Relaxed structures from a DFT study of these cases:
- the reaction OH* + Hacac → acac* + H2O (Hacac = acetylacetone (enol)) on amorphous Ta2O5 with 4.7 OH per nm²
- the reaction Hacac → acac* + H* (by O-H scission; Hacac = acetylacetone (enol)) on amorphous Ta2O5 with 4.7 OH per nm²
- acetylacetone (enol) adsorbed on amorphous Ta2O5 with 4.7 OH per nm²

They can include metastable forms and reference structures, such as a clean host or a free molecule. Learned potentials proposed many of the starting structures, and made any amorphous part.

A slab (C5H20O68Ta24), relaxed in r2SCAN+rVV10 with the first 49 atoms held:
117
Lattice="11.1278 0 0 -0.443 11.4116 0 0 0 32.5" pbc="T T F"
H 3.724 9.519 6
H 2.882 7.387 6.176
O 2.842 9.295 6.318
O 2.924 6.495 6.567
H 0.595 9.244 6.573
H 1.854 0.684 7.546
O 0.745 9.534 7.479
H 6.773 5.905 7.679
O 9.882 7.999 7.74
O 7.698 6.181 7.752
O 4.599 10.292 7.785
O 2.536 0.328 8.125
O 4.84 5.154 8.054
Ta 2.679 9.712 8.248
Ta 3.183 6.081 8.387
O 7.596 0.341 8.471
O 9.711 10.951 8.577
H 5.228 4.592 8.747
O 1.61 5.16 8.701
O 10.525 2.332 8.774
O 10.202 5.142 8.752
Ta 9.133 6.652 8.841
O 3.209 7.957 8.753
Ta 5.841 0.005 9.033
O 1.934 2.64 8.963
Ta 10.502 9.309 9.037
O 4.866 1.625 9.154
Ta 9.224 1.087 9.33
Ta 0.372 3.85 9.551
O 7.918 2.576 9.663
O 1.227 9.526 9.707
Ta 3.028 1.444 9.814
O 8.508 8.423 9.819
O 3.427 10.754 9.916
O -0.254 7.551 10.128
O 3.652 5.792 10.381
O 8.093 5.994 10.474
O 5.946 4.169 10.618
O 5.814 10.594 10.649
Ta 7.89 4.029 10.814
O 9.86 3.814 10.904
O 9.649 0.663 11.041
O 5.704 8.032 10.97
O 10.435 9.963 11.014
O 1.763 1.004 11.234
O 3.557 2.826 11.165
O 1.224 3.877 11.188
Ta 7.494 7.897 11.373
O 2.809 8.551 11.393
Ta 4.327 4.611 11.549
Ta 0.815 8.436 11.544
Ta 4.359 9.545 11.648
Ta -0.201 11.408 12.207
O 1.228 6.771 12.425
O -0.051 2.035 12.531
O 7.733 9.405 12.459
O 8.013 3.524 12.591
O 3.706 11.149 12.627
Ta 1.956 2.696 12.713
O 10.208 8.106 12.722
O 0.985 9.97 12.73
O 5.379 5.493 12.897
Ta 10.053 3.592 12.96
O 2.932 4.585 12.96
O 9.977 5.432 12.979
O 7.702 6.815 13.004
O 4.846 8.95 13.351
O 1.595 0.862 13.7
O 3.545 2.276 13.733
O 9.737 11.112 13.707
O 0.796 3.909 13.837
Ta 1.764 5.833 14.01
Ta 9.67 7.008 14.076
Ta 3.417 0.379 14.221
O 3.118 7.101 14.242
Ta 8.253 10.124 14.154
O 6.759 11.25 14.248
Ta 6.516 5.919 14.318
O 9.416 3.132 14.738
O 0.158 6.655 14.922
O 8.674 8.457 14.984
O 2.958 10.011 15.052
O 8.359 5.652 15.161
Ta 4.061 8.49 15.157
O 6.323 4.237 15.254
O 5.717 7.198 15.297
O 4.97 0.767 15.402
Ta 8.058 3.741 15.865
O 2.255 5.27 15.859
Ta 6.618 0.306 16.072
H 3.956 3.064 16.149
O 5.505 9.648 16.138
O 2.368 0.937 16.17
O 8.08 10.75 16.17
O 7.439 2.01 16.336
H 1.598 4.754 16.336
H 0.929 0.259 16.448
H 6.201 9.057 16.45
H 2.992 6.855 16.76
O 3.39 7.746 16.783
H 8.719 10.572 16.864
O 0.092 0.244 17.002
C 2.396 1.89 17.012
C 3.599 2.758 17.133
H 4.395 2.169 17.599
O 8.675 4.247 17.592
H 3.398 3.635 17.743
C 0.175 1.264 17.83
H 8.902 5.157 17.798
C 1.277 2.092 17.86
O 6.344 0.12 17.978
H 9.212 1.459 18.138
H 5.487 10.762 18.372
H 1.297 2.901 18.575
C 10.132 1.412 18.726
H 10.205 2.304 19.34
H 10.059 0.531 19.37

A slab (C5H20O68Ta24), relaxed in r2SCAN+rVV10 with the first 49 atoms held:
117
Lattice="11.1278 0 0 -0.443 11.4116 0 0 0 32.5" pbc="T T F"
H 3.724 9.519 6
H 2.882 7.387 6.176
O 2.842 9.295 6.318
O 2.924 6.495 6.567
H 0.595 9.244 6.573
H 1.854 0.684 7.546
O 0.745 9.534 7.479
H 6.773 5.905 7.679
O 9.882 7.999 7.74
O 7.698 6.181 7.752
O 4.599 10.292 7.785
O 2.536 0.328 8.125
O 4.84 5.154 8.054
Ta 2.679 9.712 8.248
Ta 3.183 6.081 8.387
O 7.596 0.341 8.471
O 9.711 10.951 8.577
H 5.228 4.592 8.747
O 1.61 5.16 8.701
O 10.525 2.332 8.774
O 10.202 5.142 8.752
Ta 9.133 6.652 8.841
O 3.209 7.957 8.753
Ta 5.841 0.005 9.033
O 1.934 2.64 8.963
Ta 10.502 9.309 9.037
O 4.866 1.625 9.154
Ta 9.224 1.087 9.33
Ta 0.372 3.85 9.551
O 7.918 2.576 9.663
O 1.227 9.526 9.707
Ta 3.028 1.444 9.814
O 8.508 8.423 9.819
O 3.427 10.754 9.916
O -0.254 7.551 10.128
O 3.652 5.792 10.381
O 8.093 5.994 10.474
O 5.946 4.169 10.618
O 5.814 10.594 10.649
Ta 7.89 4.029 10.814
O 9.86 3.814 10.904
O 9.649 0.663 11.041
O 5.704 8.032 10.97
O 10.435 9.963 11.014
O 1.763 1.004 11.234
O 3.557 2.826 11.165
O 1.224 3.877 11.188
Ta 7.494 7.897 11.373
O 2.809 8.551 11.393
Ta 4.329 4.61 11.549
Ta 0.816 8.422 11.541
Ta 4.375 9.522 11.603
Ta -0.204 11.401 12.218
O 1.23 6.723 12.355
O 7.715 9.407 12.46
O 3.767 11.223 12.506
O -0.051 2.027 12.565
O 8 3.508 12.586
Ta 1.938 2.721 12.714
O 10.249 8.092 12.743
O 1.001 9.983 12.717
O 2.921 4.606 12.946
O 5.379 5.504 12.891
Ta 10.029 3.59 12.99
O 9.949 5.434 12.987
O 7.707 6.835 13.001
O 4.826 9.03 13.341
O 3.554 2.313 13.712
O 9.71 11.108 13.703
O 1.632 0.876 13.765
O 0.781 3.93 13.816
Ta 1.738 5.85 13.99
Ta 3.49 0.396 14.08
Ta 9.657 7.008 14.091
O 2.969 7.28 14.177
Ta 8.19 10.169 14.16
O 6.702 11.32 14.224
Ta 6.483 5.968 14.331
O 9.402 3.204 14.766
O 0.167 6.603 14.939
O 8.665 8.486 14.952
O 2.874 10.107 15.043
O 8.329 5.701 15.149
Ta 3.975 8.568 15.117
O 5.628 7.267 15.237
O 6.266 4.343 15.327
O 4.842 0.804 15.452
O 2.502 5.191 15.702
H 3.126 4.46 15.752
Ta 8.019 3.801 15.908
Ta 6.55 0.355 16.067
O 5.408 9.708 16.121
O 7.983 10.737 16.16
O 7.37 2.049 16.253
H -0.264 10.753 16.37
H 6.067 9.104 16.484
H 3.124 6.83 16.702
O 3.376 7.77 16.761
H 8.377 10.218 16.887
H 0.823 5.233 17.249
H 1.163 10.448 17.371
C 0.076 10.473 17.373
O 8.575 4.306 17.597
C 10.646 9.149 17.736
H 1.337 8.066 17.769
H 8.902 5.205 17.906
C 0.265 8.014 17.893
O 9.324 9.117 17.89
O 6.341 0.161 17.959
H 9.098 8.131 18.028
C 10.772 6.756 18.122
H -0.287 11.24 18.06
C 0.484 5.535 18.247
O 9.507 6.66 18.19
H 5.544 10.823 18.438
H -0.074 4.719 18.701
H 1.386 5.75 18.821

A slab (C5H20O68Ta24), relaxed in r2SCAN+rVV10 with the first 49 atoms held:
117
Lattice="11.1278 0 0 -0.443 11.4116 0 0 0 32.5" pbc="T T F"
H 3.724 9.519 6
H 2.882 7.387 6.176
O 2.842 9.295 6.318
O 2.924 6.495 6.567
H 0.595 9.244 6.573
H 1.854 0.684 7.546
O 0.745 9.534 7.479
H 6.773 5.905 7.679
O 9.882 7.999 7.74
O 7.698 6.181 7.752
O 4.599 10.292 7.785
O 2.536 0.328 8.125
O 4.84 5.154 8.054
Ta 2.679 9.712 8.248
Ta 3.183 6.081 8.387
O 7.596 0.341 8.471
O 9.711 10.951 8.577
H 5.228 4.592 8.747
O 1.61 5.16 8.701
O 10.525 2.332 8.774
O 10.202 5.142 8.752
Ta 9.133 6.652 8.841
O 3.209 7.957 8.753
Ta 5.841 0.005 9.033
O 1.934 2.64 8.963
Ta 10.502 9.309 9.037
O 4.866 1.625 9.154
Ta 9.224 1.087 9.33
Ta 0.372 3.85 9.551
O 7.918 2.576 9.663
O 1.227 9.526 9.707
Ta 3.028 1.444 9.814
O 8.508 8.423 9.819
O 3.427 10.754 9.916
O -0.254 7.551 10.128
O 3.652 5.792 10.381
O 8.093 5.994 10.474
O 5.946 4.169 10.618
O 5.814 10.594 10.649
Ta 7.89 4.029 10.814
O 9.86 3.814 10.904
O 9.649 0.663 11.041
O 5.704 8.032 10.97
O 10.435 9.963 11.014
O 1.763 1.004 11.234
O 3.557 2.826 11.165
O 1.224 3.877 11.188
Ta 7.494 7.897 11.373
O 2.809 8.551 11.393
Ta 4.327 4.609 11.548
Ta 0.815 8.418 11.544
Ta 4.373 9.528 11.602
Ta -0.204 11.401 12.216
O 1.241 6.723 12.363
O 7.717 9.401 12.465
O 3.769 11.225 12.501
O -0.055 2.027 12.561
O 7.996 3.504 12.585
Ta 1.933 2.724 12.713
O 10.255 8.084 12.747
O 1.002 9.984 12.713
O 2.916 4.613 12.942
O 5.378 5.504 12.887
Ta 10.023 3.582 12.993
O 9.948 5.427 12.98
O 7.709 6.83 13
O 4.838 9.048 13.352
O 3.544 2.321 13.708
O 9.712 11.101 13.701
O 1.626 0.878 13.763
O 0.775 3.928 13.819
Ta 1.736 5.845 14.001
Ta 3.483 0.398 14.077
Ta 9.656 6.994 14.089
O 2.931 7.308 14.224
Ta 8.203 10.155 14.171
O 6.691 11.297 14.22
Ta 6.482 5.968 14.328
O 9.389 3.187 14.765
O 0.16 6.577 14.946
O 8.682 8.478 14.953
O 2.861 10.11 15.016
O 8.326 5.686 15.146
Ta 3.987 8.579 15.111
O 5.621 7.274 15.21
O 6.252 4.341 15.324
O 4.829 0.824 15.445
H 3.153 4.435 15.718
O 2.533 5.171 15.686
Ta 7.999 3.784 15.901
Ta 6.533 0.328 16.042
O 8.01 10.751 16.143
O 5.338 9.768 16.206
O 7.346 2.035 16.261
H -0.252 10.735 16.385
H 3.213 6.874 16.772
O 3.446 7.818 16.8
H 8.359 10.201 16.868
H 5.555 9.386 17.065
H 0.916 5.247 17.257
C 0.103 10.43 17.376
H 1.189 10.386 17.355
O 8.544 4.281 17.599
C 10.656 9.111 17.727
H 1.338 8.016 17.76
H 8.885 5.182 17.895
C 0.264 7.968 17.88
O 9.333 9.094 17.877
O 6.44 0.088 17.967
H 9.09 8.116 18.009
C 10.765 6.712 18.102
H -0.233 11.191 18.084
C 0.478 5.49 18.232
O 9.5 6.62 18.165
H 6.913 0.676 18.561
H -0.106 4.646 18.591
H 1.317 5.684 18.903

A slab (C5H20O68Ta24), relaxed in r2SCAN+rVV10 with the first 49 atoms held:
117
Lattice="11.1278 0 0 -0.443 11.4116 0 0 0 32.5" pbc="T T F"
H 3.724 9.519 6
H 2.882 7.387 6.176
O 2.842 9.295 6.318
O 2.924 6.495 6.567
H 0.595 9.244 6.573
H 1.854 0.684 7.546
O 0.745 9.534 7.479
H 6.773 5.905 7.679
O 9.882 7.999 7.74
O 7.698 6.181 7.752
O 4.599 10.292 7.785
O 2.536 0.328 8.125
O 4.84 5.154 8.054
Ta 2.679 9.712 8.248
Ta 3.183 6.081 8.387
O 7.596 0.341 8.471
O 9.711 10.951 8.577
H 5.228 4.592 8.747
O 1.61 5.16 8.701
O 10.525 2.332 8.774
O 10.202 5.142 8.752
Ta 9.133 6.652 8.841
O 3.209 7.957 8.753
Ta 5.841 0.005 9.033
O 1.934 2.64 8.963
Ta 10.502 9.309 9.037
O 4.866 1.625 9.154
Ta 9.224 1.087 9.33
Ta 0.372 3.85 9.551
O 7.918 2.576 9.663
O 1.227 9.526 9.707
Ta 3.028 1.444 9.814
O 8.508 8.423 9.819
O 3.427 10.754 9.916
O -0.254 7.551 10.128
O 3.652 5.792 10.381
O 8.093 5.994 10.474
O 5.946 4.169 10.618
O 5.814 10.594 10.649
Ta 7.89 4.029 10.814
O 9.86 3.814 10.904
O 9.649 0.663 11.041
O 5.704 8.032 10.97
O 10.435 9.963 11.014
O 1.763 1.004 11.234
O 3.557 2.826 11.165
O 1.224 3.877 11.188
Ta 7.494 7.897 11.373
O 2.809 8.551 11.393
Ta 0.806 8.429 11.547
Ta 4.332 4.618 11.551
Ta 4.379 9.51 11.607
Ta -0.203 11.407 12.215
O 1.215 6.759 12.41
O 7.699 9.412 12.469
O 3.778 11.197 12.519
O -0.041 2.029 12.574
O 8.004 3.482 12.566
Ta 1.952 2.72 12.721
O 10.202 8.094 12.721
O 0.993 9.982 12.723
O 5.363 5.578 12.844
Ta 10.017 3.582 12.984
O 2.926 4.592 12.962
O 9.932 5.42 13.03
O 7.706 6.828 13.002
O 4.84 8.983 13.339
O 3.575 2.284 13.686
O 9.706 11.109 13.693
O 1.637 0.865 13.77
O 0.786 3.925 13.844
Ta 1.744 5.838 14.012
Ta 3.485 0.374 14.085
Ta 9.645 7.026 14.099
O 3.081 7.136 14.218
Ta 8.194 10.17 14.156
Ta 6.491 5.929 14.306
O 6.713 11.34 14.252
O 9.319 3.178 14.734
O 0.151 6.671 14.915
O 8.651 8.509 14.975
O 2.932 10.059 15.002
O 6.354 4.211 15.072
Ta 4.025 8.516 15.13
O 8.32 5.734 15.223
O 5.633 7.172 15.312
O 4.827 0.796 15.483
O 2.296 5.294 15.854
Ta 8.065 3.831 15.968
Ta 6.552 0.388 16.068
O 5.446 9.671 16.131
O 8.005 10.776 16.175
O 7.332 2.08 16.326
H 1.679 4.739 16.34
H 6.139 9.086 16.467
H 4.735 3.373 16.746
H 2.91 6.914 16.711
O 3.293 7.814 16.759
H 8.38 10.302 16.921
O 9.272 4.02 17.435
O 6.827 4.901 17.563
H 7.072 6.571 17.745
C 4.895 3.514 17.82
O 6.343 0.14 17.977
C 5.636 4.784 18.017
H 5.492 2.667 18.165
O 6.75 7.407 18.176
H 3.933 3.528 18.327
H 9.071 4.426 18.28
H 5.504 10.754 18.331
H 4.385 8.821 18.61
C 5.036 5.865 18.696
C 5.594 7.121 18.746
H 4.056 5.729 19.127
C 4.932 8.279 19.389
H 5.675 8.932 19.849
H 4.205 7.956 20.13

A slab (C5H20O68Ta24), relaxed in r2SCAN+rVV10 with the first 49 atoms held:
117
Lattice="11.1278 0 0 -0.443 11.4116 0 0 0 32.5" pbc="T T F"
H 3.724 9.519 6
H 2.882 7.387 6.176
O 2.842 9.295 6.318
O 2.924 6.495 6.567
H 0.595 9.244 6.573
H 1.854 0.684 7.546
O 0.745 9.534 7.479
H 6.773 5.905 7.679
O 9.882 7.999 7.74
O 7.698 6.181 7.752
O 4.599 10.292 7.785
O 2.536 0.328 8.125
O 4.84 5.154 8.054
Ta 2.679 9.712 8.248
Ta 3.183 6.081 8.387
O 7.596 0.341 8.471
O 9.711 10.951 8.577
H 5.228 4.592 8.747
O 1.61 5.16 8.701
O 10.525 2.332 8.774
O 10.202 5.142 8.752
Ta 9.133 6.652 8.841
O 3.209 7.957 8.753
Ta 5.841 0.005 9.033
O 1.934 2.64 8.963
Ta 10.502 9.309 9.037
O 4.866 1.625 9.154
Ta 9.224 1.087 9.33
Ta 0.372 3.85 9.551
O 7.918 2.576 9.663
O 1.227 9.526 9.707
Ta 3.028 1.444 9.814
O 8.508 8.423 9.819
O 3.427 10.754 9.916
O -0.254 7.551 10.128
O 3.652 5.792 10.381
O 8.093 5.994 10.474
O 5.946 4.169 10.618
O 5.814 10.594 10.649
Ta 7.89 4.029 10.814
O 9.86 3.814 10.904
O 9.649 0.663 11.041
O 5.704 8.032 10.97
O 10.435 9.963 11.014
O 1.763 1.004 11.234
O 3.557 2.826 11.165
O 1.224 3.877 11.188
Ta 7.494 7.897 11.373
O 2.809 8.551 11.393
Ta 0.81 8.429 11.545
Ta 4.325 4.611 11.552
Ta 4.378 9.511 11.616
Ta -0.212 11.407 12.216
O 1.223 6.772 12.413
O 7.722 9.413 12.436
O 3.748 11.185 12.537
O -0.043 2.034 12.551
O 8.013 3.518 12.592
Ta 1.95 2.713 12.717
O 10.197 8.103 12.711
O 0.981 9.976 12.741
O 5.37 5.506 12.894
Ta 10.05 3.599 12.968
O 2.924 4.595 12.957
O 9.962 5.439 12.994
O 7.688 6.817 12.999
O 4.831 8.966 13.34
O 3.551 2.279 13.708
O 9.684 11.123 13.683
O 1.607 0.865 13.757
O 0.792 3.928 13.832
Ta 1.752 5.843 14.025
Ta 3.456 0.361 14.105
Ta 9.649 7.026 14.078
O 3.097 7.132 14.237
Ta 8.185 10.155 14.153
O 6.606 11.181 14.194
Ta 6.492 5.938 14.326
O 9.431 3.161 14.751
O 0.151 6.7 14.908
O 8.61 8.478 14.943
O 2.954 10.039 15.012
O 8.342 5.667 15.158
Ta 4.052 8.504 15.151
O 6.293 4.279 15.273
O 5.679 7.217 15.3
O 4.864 0.781 15.422
H 0.345 9.726 15.494
O 2.263 5.277 15.839
Ta 8.048 3.775 15.858
Ta 6.567 0.327 16.03
O 8.073 10.856 16.132
O 7.386 2.029 16.192
O 5.492 9.66 16.16
H 1.716 4.62 16.291
H 3.788 3.192 16.469
H 6.165 9.076 16.534
H 8.883 11.32 16.466
C 0.246 9.936 16.566
C 0.763 0.005 16.739
O 10.84 0.698 16.654
H 0.322 2.159 16.697
H 2.933 6.918 16.779
O 3.324 7.811 16.775
O 1.102 2.778 16.881
H 10.409 9.554 16.899
C 2.031 0.626 16.973
C 2.15 1.996 17.071
H 1.066 9.416 17.058
H 2.898 0.009 17.159
C 3.414 2.706 17.376
O 8.583 4.193 17.619
H 4.171 2.019 17.745
O 6.279 0.216 17.931
H 3.222 3.494 18.106
H 8.582 3.601 18.374
H 5.544 10.857 18.42

A slab (C5H20O68Ta24), relaxed in r2SCAN+rVV10 with the first 49 atoms held:
117
Lattice="11.1278 0 0 -0.443 11.4116 0 0 0 32.5" pbc="T T F"
H 3.724 9.519 6
H 2.882 7.387 6.176
O 2.842 9.295 6.318
O 2.924 6.495 6.567
H 0.595 9.244 6.573
H 1.854 0.684 7.546
O 0.745 9.534 7.479
H 6.773 5.905 7.679
O 9.882 7.999 7.74
O 7.698 6.181 7.752
O 4.599 10.292 7.785
O 2.536 0.328 8.125
O 4.84 5.154 8.054
Ta 2.679 9.712 8.248
Ta 3.183 6.081 8.387
O 7.596 0.341 8.471
O 9.711 10.951 8.577
H 5.228 4.592 8.747
O 1.61 5.16 8.701
O 10.525 2.332 8.774
O 10.202 5.142 8.752
Ta 9.133 6.652 8.841
O 3.209 7.957 8.753
Ta 5.841 0.005 9.033
O 1.934 2.64 8.963
Ta 10.502 9.309 9.037
O 4.866 1.625 9.154
Ta 9.224 1.087 9.33
Ta 0.372 3.85 9.551
O 7.918 2.576 9.663
O 1.227 9.526 9.707
Ta 3.028 1.444 9.814
O 8.508 8.423 9.819
O 3.427 10.754 9.916
O -0.254 7.551 10.128
O 3.652 5.792 10.381
O 8.093 5.994 10.474
O 5.946 4.169 10.618
O 5.814 10.594 10.649
Ta 7.89 4.029 10.814
O 9.86 3.814 10.904
O 9.649 0.663 11.041
O 5.704 8.032 10.97
O 10.435 9.963 11.014
O 1.763 1.004 11.234
O 3.557 2.826 11.165
O 1.224 3.877 11.188
Ta 7.494 7.897 11.373
O 2.809 8.551 11.393
Ta 0.805 8.43 11.547
Ta 4.328 4.614 11.555
Ta 4.374 9.519 11.593
Ta -0.22 11.403 12.227
O 1.231 6.762 12.412
O -0.034 2.028 12.549
O 7.701 9.388 12.478
O 3.776 11.179 12.523
O 8.011 3.517 12.588
Ta 1.962 2.706 12.712
O 10.217 8.09 12.719
O 0.991 9.985 12.72
O 5.374 5.516 12.885
Ta 10.05 3.589 12.963
O 2.921 4.588 12.954
O 9.977 5.426 12.992
O 7.705 6.809 12.998
O 4.841 8.981 13.339
O 3.58 2.263 13.66
O 9.677 11.11 13.684
O 1.618 0.872 13.778
O 0.797 3.911 13.849
Ta 1.722 5.821 14.014
Ta 3.464 0.358 14.089
Ta 9.643 7.015 14.081
O 3.053 7.134 14.241
Ta 8.177 10.156 14.195
O 6.626 11.242 14.215
Ta 6.49 5.942 14.331
O 9.411 3.123 14.724
O 0.14 6.649 14.923
O 2.862 10.015 14.949
O 8.644 8.469 14.96
Ta 4.018 8.53 15.073
O 8.345 5.649 15.163
O 6.271 4.298 15.282
O 5.64 7.209 15.278
O 4.76 0.751 15.5
Ta 8.024 3.727 15.827
O 2.334 5.29 15.836
Ta 6.503 0.284 16.047
O 7.31 2.018 16.124
O 5.363 9.668 16.144
O 7.994 10.762 16.141
H 1.842 4.622 16.32
H 2.921 6.898 16.684
O 3.348 7.774 16.788
H 5.754 9.187 16.901
H 8.158 10.183 16.936
H 4.772 5.466 17.475
O 8.613 4.048 17.604
H 9.879 6.885 17.589
H 10.142 8.653 17.575
O 6.49 0.09 17.937
H 4.412 7.818 17.888
C 9.675 7.825 18.105
O 7.747 9.221 18.152
H 8.669 3.339 18.252
O 5.316 7.996 18.331
C 8.198 8.062 18.264
C 5.255 5.607 18.448
C 6.022 6.885 18.448
H 6.378 10.752 18.449
C 7.386 6.915 18.525
H 5.901 4.754 18.642
H 7.892 5.967 18.625
H 10.128 7.753 19.099
H 4.463 5.642 19.2

A slab (H12O66Ta24), relaxed in r2SCAN+rVV10 with the first 49 atoms held:
102
Lattice="11.1278 0 0 -0.443 11.4116 0 0 0 32.5" pbc="T T F"
H 3.724 9.519 6
H 2.882 7.387 6.176
O 2.842 9.295 6.318
O 2.924 6.495 6.567
H 0.595 9.244 6.573
H 1.854 0.684 7.546
O 0.745 9.534 7.479
H 6.773 5.905 7.679
O 9.882 7.999 7.74
O 7.698 6.181 7.752
O 4.599 10.291 7.785
O 2.536 0.328 8.125
O 4.84 5.154 8.054
Ta 2.679 9.712 8.248
Ta 3.183 6.081 8.387
O 7.596 0.341 8.471
O 9.711 10.951 8.577
H 5.228 4.593 8.747
O 1.61 5.16 8.701
O 10.525 2.332 8.774
O 10.202 5.142 8.752
Ta 9.133 6.652 8.841
O 3.209 7.957 8.753
Ta 5.841 0.005 9.033
O 1.934 2.64 8.963
Ta 10.502 9.309 9.037
O 4.866 1.625 9.154
Ta 9.224 1.087 9.33
Ta 0.371 3.85 9.551
O 7.918 2.576 9.663
O 1.227 9.525 9.707
Ta 3.028 1.444 9.814
O 8.508 8.423 9.819
O 3.427 10.754 9.916
O -0.254 7.551 10.129
O 3.652 5.793 10.381
O 8.093 5.995 10.474
O 5.946 4.169 10.618
O 5.814 10.594 10.649
Ta 7.89 4.029 10.814
O 9.86 3.814 10.904
O 9.649 0.663 11.041
O 5.704 8.032 10.97
O 10.435 9.963 11.014
O 1.763 1.004 11.234
O 3.557 2.826 11.165
O 1.224 3.877 11.188
Ta 7.494 7.897 11.373
O 2.809 8.551 11.393
Ta 4.312 4.604 11.553
Ta 0.813 8.407 11.568
Ta 4.362 9.524 11.556
Ta -0.203 11.389 12.225
O 1.325 6.792 12.497
O 7.669 9.399 12.492
O 3.815 11.213 12.504
O -0.048 2.018 12.589
O 7.997 3.512 12.584
Ta 1.93 2.742 12.72
O 10.251 8.063 12.746
O 1.023 9.976 12.706
O 2.894 4.655 12.923
O 5.388 5.47 12.896
Ta 10.02 3.592 12.981
O 9.923 5.429 13.011
O 7.696 6.838 13.031
O 4.802 8.949 13.287
O 3.569 2.373 13.708
O 9.729 10.997 13.668
O 1.687 0.882 13.756
O 0.758 3.946 13.812
Ta 3.557 0.452 14.064
Ta 1.75 5.841 14.134
Ta 9.638 7.023 14.12
O 7.423 0.282 14.174
Ta 8.144 10.191 14.188
Ta 6.498 5.896 14.334
O 2.863 7.356 14.635
O 9.37 3.168 14.769
O 0.127 6.543 14.99
O 8.716 8.511 15.002
Ta 4.134 8.627 15.083
O 3.063 10.184 15.053
O 8.335 5.701 15.202
O 5.005 0.902 15.324
O 6.34 4.233 15.282
O 5.561 7.106 15.285
O 6.104 9.681 15.38
H 3.182 4.169 15.613
O 2.594 4.929 15.602
Ta 6.687 0.442 15.985
Ta 8.078 3.786 15.956
H 6.422 9.168 16.134
O 8.217 10.955 16.159
O 7.411 2.106 16.548
H 8.511 10.413 16.896
O 4.202 8.658 17.051
H 4.416 7.847 17.521
O 8.704 4.374 17.636
O 5.705 11.071 17.627
H 5.15 10.277 17.722
H 9.183 5.187 17.815

A slab (C5H20O68Ta24), relaxed in r2SCAN+rVV10 with the first 49 atoms held:
117
Lattice="11.1278 0 0 -0.443 11.4116 0 0 0 32.5" pbc="T T F"
H 3.724 9.519 6
H 2.882 7.387 6.176
O 2.842 9.295 6.318
O 2.924 6.495 6.567
H 0.595 9.244 6.573
H 1.854 0.684 7.546
O 0.745 9.534 7.479
H 6.773 5.905 7.679
O 9.882 7.999 7.74
O 7.698 6.181 7.752
O 4.599 10.292 7.785
O 2.536 0.328 8.125
O 4.84 5.154 8.054
Ta 2.679 9.712 8.248
Ta 3.183 6.081 8.387
O 7.596 0.341 8.471
O 9.711 10.951 8.577
H 5.228 4.592 8.747
O 1.61 5.16 8.701
O 10.525 2.332 8.774
O 10.202 5.142 8.752
Ta 9.133 6.652 8.841
O 3.209 7.957 8.753
Ta 5.841 0.005 9.033
O 1.934 2.64 8.963
Ta 10.502 9.309 9.037
O 4.866 1.625 9.154
Ta 9.224 1.087 9.33
Ta 0.372 3.85 9.551
O 7.918 2.576 9.663
O 1.227 9.526 9.707
Ta 3.028 1.444 9.814
O 8.508 8.423 9.819
O 3.427 10.754 9.916
O -0.254 7.551 10.129
O 3.652 5.792 10.381
O 8.093 5.994 10.474
O 5.946 4.169 10.618
O 5.814 10.594 10.649
Ta 7.89 4.029 10.814
O 9.86 3.814 10.904
O 9.649 0.663 11.041
O 5.704 8.032 10.97
O 10.435 9.963 11.014
O 1.763 1.004 11.234
O 3.557 2.826 11.165
O 1.224 3.877 11.188
Ta 7.494 7.897 11.373
O 2.809 8.551 11.393
Ta 4.362 9.519 11.549
Ta 4.32 4.604 11.551
Ta 0.799 8.42 11.573
Ta -0.213 11.396 12.227
O 7.657 9.4 12.493
O 3.812 11.178 12.52
O -0.04 2.019 12.599
O 7.982 3.505 12.572
O 1.322 6.837 12.552
Ta 1.945 2.722 12.727
O 10.215 8.052 12.716
O 1.008 9.978 12.712
O 5.383 5.49 12.879
Ta 9.99 3.57 13.004
O 2.909 4.626 12.968
O 9.935 5.404 13.042
O 7.693 6.827 13.018
O 4.824 8.927 13.279
O 3.6 2.305 13.656
O 9.713 11.006 13.661
O 1.682 0.865 13.776
O 0.771 3.921 13.852
Ta 3.549 0.405 14.084
Ta 1.723 5.79 14.121
Ta 9.63 7.027 14.126
O 7.391 0.268 14.186
Ta 8.137 10.186 14.185
Ta 6.528 5.862 14.315
O 2.96 7.214 14.649
O 9.285 3.143 14.734
O 0.114 6.597 14.97
O 8.723 8.529 15.009
O 3.042 10.08 14.999
Ta 4.184 8.555 15.057
O 6.431 4.143 15.154
O 8.335 5.724 15.212
O 5.598 7.052 15.314
O 4.977 0.826 15.387
O 6.127 9.635 15.399
O 2.233 4.999 15.828
Ta 6.706 0.439 16
Ta 8.088 3.815 16.053
H 6.484 9.104 16.125
O 8.233 10.969 16.145
H 2.728 5.464 16.505
O 7.454 2.09 16.58
H 10.738 4.273 16.564
H 8.502 10.416 16.884
O 9.909 4.268 17.065
O 4.186 8.663 17.052
H 4.981 4.97 17.346
H 3.397 9.074 17.42
H 9.799 5.196 17.549
O 7.491 4.719 17.727
H 5.316 10.19 17.7
O 5.819 11.023 17.664
H 9.871 9.081 17.856
C 6.803 5.78 18.062
O 9.715 6.523 18.056
C 5.334 5.557 18.198
H 4.79 6.497 18.259
C 7.378 7.004 18.289
C 8.774 7.312 18.28
H 6.699 7.81 18.536
C 9.167 8.729 18.614
H 8.311 9.4 18.704
H 5.149 4.958 19.095
H 9.706 8.732 19.564
